Relaxed crystal structures

ZrTa5C6 (C2/m), relaxed in r2SCAN:
{"group": "C2/m", "cell": {"a": 5.508, "b": 9.543, "c": 5.509, "beta": 109.46}, "sites": [["Zr", "2a", 0, 0, 0], ["Ta", "2d", 0, 0.5, 0.5], ["Ta", "4g", 0, 0.3332, 0], ["Ta", "4h", 0, 0.1657, 0.5], ["C", "4i", 0.2552, 0, 0.7479], ["C", "8j", 0.2454, 0.3304, 0.7447]]}

ZrTaSb (I4/mmm), relaxed in r2SCAN:
{"group": "I4/mmm", "cell": {"a": 4.115, "c": 14.929}, "sites": [["Zr", "4e", 0, 0, 0.1646], ["Ta", "4c", 0, 0.5, 0], ["Sb", "4e", 0, 0, 0.3613]]}

ZrTaSb (Pnma), relaxed in r2SCAN:
{"group": "Pnma", "cell": {"a": 7.347, "b": 3.81, "c": 8.922}, "sites": [["Zr", "4c", 0.0581, 0.25, 0.1698], ["Ta", "4c", 0.1246, 0.25, 0.5603], ["Sb", "4c", 0.2407, 0.25, 0.8613]]}

TaWB (Cmcm), relaxed in r2SCAN:
{"group": "Cmcm", "cell": {"a": 3.253, "b": 14.91, "c": 3.17}, "sites": [["Ta", "4c", 0, 0.0858, 0.25], ["W", "4c", 0, 0.2997, 0.25], ["B", "4c", 0, 0.4649, 0.25]]}

TaWB (P4/mbm), relaxed in r2SCAN:
{"group": "P4/mbm", "cell": {"a": 5.647, "c": 4.858}, "sites": [["Ta", "4g", 0.1739, 0.6739, 0], ["W", "4h", 0.3324, 0.8324, 0.5], ["B", "4e", 0, 0, 0.2863]]}

Ta4NbB6 (Cmmm), relaxed in r2SCAN:
{"group": "Cmmm", "cell": {"a": 3.144, "b": 22.674, "c": 3.294}, "sites": [["Ta", "4i", 0, 0.3855, 0], ["Ta", "4j", 0, 0.1944, 0.5], ["Nb", "2a", 0, 0, 0], ["B", "4i", 0, 0.2734, 0], ["B", "4j", 0, 0.0828, 0.5], ["B", "4j", 0, 0.4602, 0.5]]}
